Relaxed structures: P-3m1 MgO2H2(0001) on F-43m GaP(110)

10 cells of MgO2H2(0001) on 4 of GaP(110), with [1-100] along [001]; the film is strained by +0.6% and −1.5% in the plane and +0.5% along its normal. The learned potential PET-MAD placed the film on the substrate, for up to three pairs of terminations. DFT then relaxed up to 6 Å on each side of the interface, with the rest of the substrate held and the rest of the film rigid, and the same atoms of each slab alone.

The interface (40 Ga, 80 H, 40 Mg, 80 O and 40 P atoms), relaxed in r2SCAN+rVV10:
280
Lattice="0 5.4344 0 -15.3709 0 0 0 0 51.2" pbc="T T F"
P -11.534 1.202 6.711
P -7.692 1.202 6.711
P -3.849 1.202 6.711
P -0.006 1.202 6.711
Ga -13.455 2.338 7.311
Ga -9.613 2.338 7.311
Ga -5.77 2.338 7.311
Ga -1.927 2.338 7.311
Ga -11.529 0.001 8.761
Ga -7.686 0.001 8.761
Ga -3.843 0.001 8.761
Ga -0.001 0.001 8.761
P -13.452 4.078 8.847
P -9.609 4.078 8.847
P -5.766 4.078 8.847
P -1.924 4.078 8.847
P -11.529 1.336 10.738
P -7.686 1.336 10.738
P -3.843 1.336 10.738
P -0.001 1.336 10.738
Ga -13.448 2.704 10.775
Ga -9.606 2.704 10.775
Ga -5.763 2.704 10.775
Ga -1.92 2.704 10.775
Ga -11.528 0 12.674
Ga -7.685 0 12.674
Ga -3.843 0 12.674
Ga 0 0 12.674
P -13.45 4.076 12.674
P -9.607 4.076 12.674
P -5.764 4.076 12.674
P -1.921 4.076 12.674
P -11.528 1.359 14.595
P -7.685 1.359 14.595
P -3.843 1.359 14.595
P 0 1.359 14.595
Ga -13.45 2.717 14.595
Ga -9.607 2.717 14.595
Ga -5.764 2.717 14.595
Ga -1.921 2.717 14.595
Ga -11.528 0 16.517
Ga -7.685 0 16.517
Ga -3.843 0 16.517
Ga 0 0 16.517
P -13.45 4.076 16.517
P -9.607 4.076 16.517
P -5.764 4.076 16.517
P -1.921 4.076 16.517
P -11.528 1.359 18.438
P -7.685 1.359 18.438
P -3.843 1.359 18.438
P 0 1.359 18.438
Ga -13.45 2.717 18.438
Ga -9.607 2.717 18.438
Ga -5.764 2.717 18.438
Ga -1.921 2.717 18.438
Ga -11.529 5.427 20.346
Ga -7.686 5.426 20.347
Ga -3.845 5.425 20.347
Ga -0.002 5.427 20.346
P -13.451 4.06 20.375
P -9.607 4.06 20.375
P -5.765 4.058 20.375
P -1.924 4.059 20.374
P -11.53 1.382 22.272
P -7.687 1.366 22.281
P -3.846 1.363 22.283
P -0.003 1.376 22.276
Ga -5.766 2.728 22.348
Ga -1.928 2.731 22.349
Ga -13.454 2.74 22.356
Ga -9.604 2.735 22.351
Ga -11.527 5.084 23.806
Ga -7.683 5.065 23.823
Ga -3.848 5.06 23.825
Ga -0.011 5.078 23.814
P -13.45 3.944 24.396
P -9.615 3.928 24.396
P -5.768 3.905 24.401
P -1.921 3.916 24.398
H -13.317 2.615 26.646
H -10.158 2.606 26.641
H -7.076 2.573 26.631
H -4.11 2.563 26.629
H -1.081 2.593 26.638
H -5.639 5.224 26.644
H -2.433 5.19 26.647
H -14.697 5.091 26.662
H -11.83 5.053 26.666
H -8.827 5.154 26.652
O -13.297 2.55 27.601
O -10.222 2.547 27.594
O -7.145 2.545 27.585
O -4.075 2.544 27.585
O -1.001 2.545 27.59
O -14.826 5.237 27.599
O -11.763 5.23 27.603
O -8.692 5.251 27.594
O -5.612 5.268 27.598
O -2.532 5.259 27.596
Mg -14.832 1.625 28.597
Mg -11.76 1.624 28.592
Mg -8.687 1.628 28.607
Mg -5.611 1.633 28.63
Mg -2.536 1.63 28.618
Mg -7.148 4.342 28.622
Mg -4.074 4.345 28.617
Mg -1 4.337 28.643
Mg -13.297 4.332 28.685
Mg -10.222 4.333 28.663
O -13.294 0.719 29.668
O -10.228 0.717 29.662
O -7.155 0.715 29.661
O -4.071 0.716 29.663
O -0.992 0.715 29.661
O -14.842 3.418 29.692
O -11.755 3.414 29.697
O -8.676 3.425 29.682
O -5.609 3.436 29.675
O -2.544 3.431 29.678
H -7.207 0.708 30.62
H -4.046 0.697 30.624
H -0.931 0.736 30.62
H -13.276 0.781 30.627
H -10.278 0.763 30.621
H -8.613 3.427 30.64
H -5.597 3.481 30.635
H -2.595 3.454 30.637
H -14.896 3.394 30.651
H -11.735 3.373 30.656
H -10.172 2.542 31.259
H -7.103 2.501 31.259
H -4.099 2.495 31.258
H -1.064 2.522 31.259
H -13.319 2.557 31.258
H -14.791 5.215 31.259
H -11.777 5.203 31.259
H -8.744 5.234 31.259
H -5.627 5.273 31.258
H -2.49 5.252 31.259
O -13.298 2.53 32.218
O -10.224 2.53 32.218
O -7.15 2.53 32.218
O -4.075 2.53 32.218
O -1.001 2.53 32.218
O -14.835 5.247 32.218
O -11.761 5.247 32.218
O -8.687 5.247 32.218
O -5.612 5.247 32.218
O -2.538 5.247 32.218
Mg -14.835 1.618 33.261
Mg -11.761 1.618 33.261
Mg -8.687 1.618 33.261
Mg -5.612 1.618 33.261
Mg -2.538 1.618 33.261
Mg -13.298 4.335 33.261
Mg -10.224 4.335 33.261
Mg -7.149 4.335 33.261
Mg -4.075 4.335 33.261
Mg -1.001 4.335 33.261
O -13.298 0.706 34.303
O -10.224 0.706 34.303
O -7.149 0.706 34.303
O -4.075 0.706 34.303
O -1.001 0.706 34.303
O -14.835 3.423 34.303
O -11.761 3.423 34.303
O -8.687 3.423 34.303
O -5.612 3.423 34.303
O -2.538 3.423 34.303
H -13.297 0.716 35.267
H -10.223 0.716 35.267
H -7.149 0.716 35.267
H -4.075 0.716 35.267
H -1.001 0.716 35.267
H -14.835 3.433 35.267
H -11.76 3.433 35.267
H -8.686 3.433 35.267
H -5.612 3.433 35.267
H -2.538 3.433 35.267
H -13.298 2.52 35.853
H -10.223 2.52 35.853
H -7.149 2.52 35.853
H -4.075 2.52 35.853
H -1.001 2.52 35.853
H -14.835 5.237 35.853
H -11.76 5.237 35.853
H -8.686 5.237 35.853
H -5.612 5.237 35.853
H -2.538 5.237 35.853
O -13.298 2.53 36.817
O -10.224 2.53 36.817
O -7.15 2.53 36.817
O -4.075 2.53 36.817
O -1.001 2.53 36.817
O -14.835 5.247 36.817
O -11.761 5.247 36.817
O -8.687 5.247 36.817
O -5.612 5.247 36.817
O -2.538 5.247 36.817
Mg -14.835 1.618 37.859
Mg -11.761 1.618 37.859
Mg -8.687 1.618 37.859
Mg -5.612 1.618 37.859
Mg -2.538 1.618 37.859
Mg -13.298 4.335 37.859
Mg -10.224 4.335 37.859
Mg -7.149 4.335 37.859
Mg -4.075 4.335 37.859
Mg -1.001 4.335 37.859
O -13.298 0.706 38.901
O -10.224 0.706 38.901
O -7.149 0.706 38.901
O -4.075 0.706 38.901
O -1.001 0.706 38.901
O -14.835 3.423 38.901
O -11.761 3.423 38.901
O -8.687 3.423 38.901
O -5.612 3.423 38.901
O -2.538 3.423 38.901
H -13.297 0.716 39.866
H -10.223 0.716 39.866
H -7.149 0.716 39.866
H -4.075 0.716 39.866
H -1.001 0.716 39.866
H -14.835 3.433 39.866
H -11.76 3.433 39.866
H -8.686 3.433 39.866
H -5.612 3.433 39.866
H -2.538 3.433 39.866
H -13.303 2.517 40.496
H -10.228 2.517 40.496
H -7.154 2.517 40.496
H -4.08 2.517 40.496
H -1.006 2.517 40.496
H -14.84 5.234 40.496
H -11.765 5.234 40.496
H -8.691 5.234 40.496
H -5.617 5.234 40.496
H -2.543 5.234 40.496
O -13.296 2.532 41.454
O -10.222 2.532 41.454
O -7.148 2.532 41.454
O -4.074 2.532 41.454
O -1 2.532 41.454
O -14.833 5.249 41.454
O -11.759 5.249 41.454
O -8.685 5.249 41.454
O -5.611 5.249 41.454
O -2.537 5.249 41.454
Mg -14.835 1.618 42.503
Mg -11.761 1.618 42.503
Mg -8.687 1.618 42.503
Mg -5.612 1.618 42.503
Mg -2.538 1.618 42.503
Mg -13.298 4.335 42.503
Mg -10.224 4.335 42.503
Mg -7.149 4.335 42.503
Mg -4.075 4.335 42.503
Mg -1.001 4.335 42.503
O -13.298 0.704 43.53
O -10.223 0.704 43.53
O -7.149 0.704 43.53
O -4.075 0.704 43.53
O -1.001 0.704 43.53
O -14.835 3.421 43.53
O -11.76 3.421 43.53
O -8.686 3.421 43.53
O -5.612 3.421 43.53
O -2.538 3.421 43.53
H -13.292 0.722 44.485
H -10.218 0.722 44.485
H -7.144 0.722 44.485
H -4.07 0.722 44.485
H -0.996 0.722 44.485
H -14.829 3.439 44.485
H -11.755 3.439 44.485
H -8.681 3.439 44.485
H -5.607 3.439 44.485
H -2.533 3.439 44.485

The strained slab of P-3m1 MgO2H2(0001) alone (80 H, 40 Mg and 80 O atoms), relaxed in r2SCAN+rVV10:
200
Lattice="0 5.4344 0 -15.3709 0 0 0 0 32" pbc="T T F"
H -13.297 2.516 7.073
H -10.223 2.516 7.073
H -7.149 2.516 7.073
H -4.075 2.516 7.073
H -1.001 2.516 7.073
H -14.834 5.234 7.073
H -11.76 5.234 7.073
H -8.686 5.234 7.073
H -5.612 5.234 7.073
H -2.538 5.234 7.073
O -13.299 2.533 8.028
O -10.225 2.533 8.028
O -7.151 2.533 8.028
O -4.076 2.533 8.028
O -1.002 2.533 8.028
O -14.836 5.25 8.028
O -11.762 5.25 8.028
O -8.688 5.25 8.028
O -5.614 5.25 8.028
O -2.539 5.25 8.028
Mg -14.836 1.62 9.063
Mg -11.762 1.62 9.063
Mg -8.688 1.62 9.063
Mg -5.614 1.62 9.063
Mg -2.539 1.62 9.063
Mg -13.299 4.337 9.063
Mg -10.225 4.337 9.063
Mg -7.151 4.337 9.063
Mg -4.077 4.337 9.063
Mg -1.002 4.337 9.063
O -13.299 0.708 10.108
O -10.225 0.708 10.108
O -7.151 0.708 10.108
O -4.077 0.708 10.108
O -1.002 0.708 10.108
O -14.836 3.425 10.108
O -11.762 3.425 10.108
O -8.688 3.425 10.108
O -5.614 3.425 10.108
O -2.539 3.425 10.108
H -13.301 0.719 11.069
H -10.227 0.719 11.069
H -7.152 0.719 11.069
H -4.078 0.719 11.069
H -1.004 0.719 11.069
H -14.838 3.437 11.069
H -11.764 3.437 11.069
H -8.69 3.437 11.069
H -5.615 3.437 11.069
H -2.541 3.437 11.069
H -13.302 2.519 11.696
H -10.227 2.519 11.696
H -7.153 2.519 11.696
H -4.079 2.519 11.696
H -1.005 2.519 11.696
H -14.839 5.237 11.696
H -11.764 5.237 11.696
H -8.69 5.237 11.696
H -5.616 5.237 11.696
H -2.542 5.237 11.696
O -13.301 2.53 12.656
O -10.227 2.53 12.656
O -7.152 2.53 12.656
O -4.078 2.53 12.656
O -1.004 2.53 12.656
O -14.838 5.247 12.656
O -11.764 5.247 12.656
O -8.69 5.247 12.656
O -5.615 5.247 12.656
O -2.541 5.247 12.656
Mg -14.838 1.618 13.698
Mg -11.764 1.618 13.698
Mg -8.69 1.618 13.698
Mg -5.615 1.618 13.698
Mg -2.541 1.618 13.698
Mg -13.301 4.335 13.698
Mg -10.227 4.335 13.698
Mg -7.152 4.335 13.698
Mg -4.078 4.335 13.698
Mg -1.004 4.335 13.698
O -13.301 0.706 14.741
O -10.227 0.706 14.741
O -7.152 0.706 14.741
O -4.078 0.706 14.741
O -1.004 0.706 14.741
O -14.838 3.423 14.741
O -11.764 3.423 14.741
O -8.69 3.423 14.741
O -5.615 3.423 14.741
O -2.541 3.423 14.741
H -13.3 0.716 15.705
H -10.226 0.716 15.705
H -7.152 0.716 15.705
H -4.078 0.716 15.705
H -1.004 0.716 15.705
H -14.837 3.433 15.705
H -11.763 3.433 15.705
H -8.689 3.433 15.705
H -5.615 3.433 15.705
H -2.541 3.433 15.705
H -13.3 2.52 16.29
H -10.226 2.52 16.29
H -7.152 2.52 16.29
H -4.078 2.52 16.29
H -1.004 2.52 16.29
H -14.838 5.237 16.29
H -11.763 5.237 16.29
H -8.689 5.237 16.29
H -5.615 5.237 16.29
H -2.541 5.237 16.29
O -13.301 2.53 17.255
O -10.227 2.53 17.255
O -7.152 2.53 17.255
O -4.078 2.53 17.255
O -1.004 2.53 17.255
O -14.838 5.247 17.255
O -11.764 5.247 17.255
O -8.69 5.247 17.255
O -5.615 5.247 17.255
O -2.541 5.247 17.255
Mg -14.838 1.618 18.297
Mg -11.764 1.618 18.297
Mg -8.69 1.618 18.297
Mg -5.615 1.618 18.297
Mg -2.541 1.618 18.297
Mg -13.301 4.335 18.297
Mg -10.227 4.335 18.297
Mg -7.152 4.335 18.297
Mg -4.078 4.335 18.297
Mg -1.004 4.335 18.297
O -13.301 0.706 19.339
O -10.227 0.706 19.339
O -7.152 0.706 19.339
O -4.078 0.706 19.339
O -1.004 0.706 19.339
O -14.838 3.423 19.339
O -11.764 3.423 19.339
O -8.69 3.423 19.339
O -5.615 3.423 19.339
O -2.541 3.423 19.339
H -13.3 0.716 20.304
H -10.226 0.716 20.304
H -7.152 0.716 20.304
H -4.078 0.716 20.304
H -1.004 0.716 20.304
H -14.837 3.433 20.304
H -11.763 3.433 20.304
H -8.689 3.433 20.304
H -5.615 3.433 20.304
H -2.541 3.433 20.304
H -13.305 2.517 20.933
H -10.231 2.517 20.933
H -7.157 2.517 20.933
H -4.083 2.517 20.933
H -1.009 2.517 20.933
H -14.842 5.234 20.933
H -11.768 5.234 20.933
H -8.694 5.234 20.933
H -5.62 5.234 20.933
H -2.546 5.234 20.933
O -13.299 2.531 21.892
O -10.225 2.531 21.892
O -7.151 2.531 21.892
O -4.077 2.531 21.892
O -1.002 2.531 21.892
O -14.836 5.249 21.892
O -11.762 5.249 21.892
O -8.688 5.249 21.892
O -5.614 5.249 21.892
O -2.54 5.249 21.892
Mg -14.838 1.617 22.941
Mg -11.764 1.617 22.941
Mg -8.689 1.617 22.941
Mg -5.615 1.617 22.941
Mg -2.541 1.617 22.941
Mg -13.301 4.335 22.941
Mg -10.227 4.335 22.941
Mg -7.152 4.335 22.941
Mg -4.078 4.335 22.941
Mg -1.004 4.335 22.941
O -13.3 0.704 23.968
O -10.226 0.704 23.968
O -7.152 0.704 23.968
O -4.078 0.704 23.968
O -1.004 0.704 23.968
O -14.838 3.421 23.968
O -11.763 3.421 23.968
O -8.689 3.421 23.968
O -5.615 3.421 23.968
O -2.541 3.421 23.968
H -13.295 0.722 24.922
H -10.221 0.722 24.922
H -7.147 0.722 24.922
H -4.072 0.722 24.922
H -0.998 0.722 24.922
H -14.832 3.439 24.922
H -11.758 3.439 24.922
H -8.684 3.439 24.922
H -5.61 3.439 24.922
H -2.535 3.439 24.922
